Relaxed structures: I4/mmm Na2HgO2(001) on P63/mmc WSe2(0001)

5 cells of Na2HgO2(001) on 6 of WSe2(0001), with [010] along [11-20]; the film is strained by +2.4% and −1.5% in the plane and +0.1% along its normal. The learned potential PET-MAD placed the film on the substrate, for up to three pairs of terminations. DFT then relaxed up to 6 Å on each side of the interface, with the rest of the substrate held and the rest of the film rigid, and the same atoms of each slab alone.

The strained slab of I4/mmm Na2HgO2(001) alone (15 Hg, 30 Na and 30 O atoms), relaxed in r2SCAN+rVV10:
75
Lattice="3.2993 0 0 0 17.1438 0 0 0 32" pbc="T T F"
Na 0.607 2.543 7.051
Na 0.607 5.972 7.051
Na 0.608 9.4 7.051
Na 0.608 12.829 7.051
Na 0.608 16.258 7.051
O 2.259 0.829 7.372
O 2.258 4.258 7.372
O 2.258 7.686 7.372
O 2.259 11.115 7.372
O 2.259 14.544 7.372
Hg 2.251 0.828 9.354
Hg 2.25 4.257 9.354
Hg 2.251 7.686 9.354
Hg 2.251 11.114 9.354
Hg 2.252 14.543 9.354
O 2.243 0.826 11.331
O 2.241 4.256 11.331
O 2.242 7.685 11.331
O 2.243 11.113 11.331
O 2.244 14.542 11.331
Na 0.592 2.541 11.705
Na 0.592 5.971 11.705
Na 0.594 9.399 11.705
Na 0.594 12.827 11.705
Na 0.595 16.255 11.705
Na 2.242 0.828 13.633
Na 2.242 4.256 13.633
Na 2.242 7.685 13.633
Na 2.242 11.114 13.633
Na 2.242 14.543 13.633
O 0.592 2.542 14.005
O 0.592 5.971 14.005
O 0.592 9.399 14.005
O 0.592 12.828 14.005
O 0.592 16.257 14.005
Hg 0.592 2.542 16.001
Hg 0.592 5.971 16.001
Hg 0.592 9.399 16.001
Hg 0.592 12.828 16.001
Hg 0.592 16.257 16.001
O 0.592 2.542 17.997
O 0.592 5.971 17.997
O 0.592 9.4 17.997
O 0.592 12.828 17.997
O 0.592 16.257 17.997
Na 2.242 0.828 18.369
Na 2.242 4.256 18.369
Na 2.242 7.685 18.369
Na 2.242 11.114 18.369
Na 2.242 14.543 18.369
Na 0.592 2.542 20.296
Na 0.592 5.971 20.296
Na 0.592 9.399 20.296
Na 0.592 12.828 20.296
Na 0.592 16.257 20.296
O 2.24 0.828 20.653
O 2.24 4.256 20.653
O 2.24 7.685 20.653
O 2.24 11.114 20.653
O 2.24 14.543 20.653
Hg 2.247 0.828 22.635
Hg 2.247 4.256 22.635
Hg 2.247 7.685 22.635
Hg 2.247 11.114 22.635
Hg 2.247 14.543 22.635
O 2.255 0.828 24.627
O 2.255 4.257 24.627
O 2.255 7.685 24.627
O 2.255 11.114 24.627
O 2.255 14.543 24.627
Na 0.602 2.542 24.94
Na 0.602 5.971 24.94
Na 0.602 9.4 24.94
Na 0.602 12.828 24.94
Na 0.602 16.257 24.94
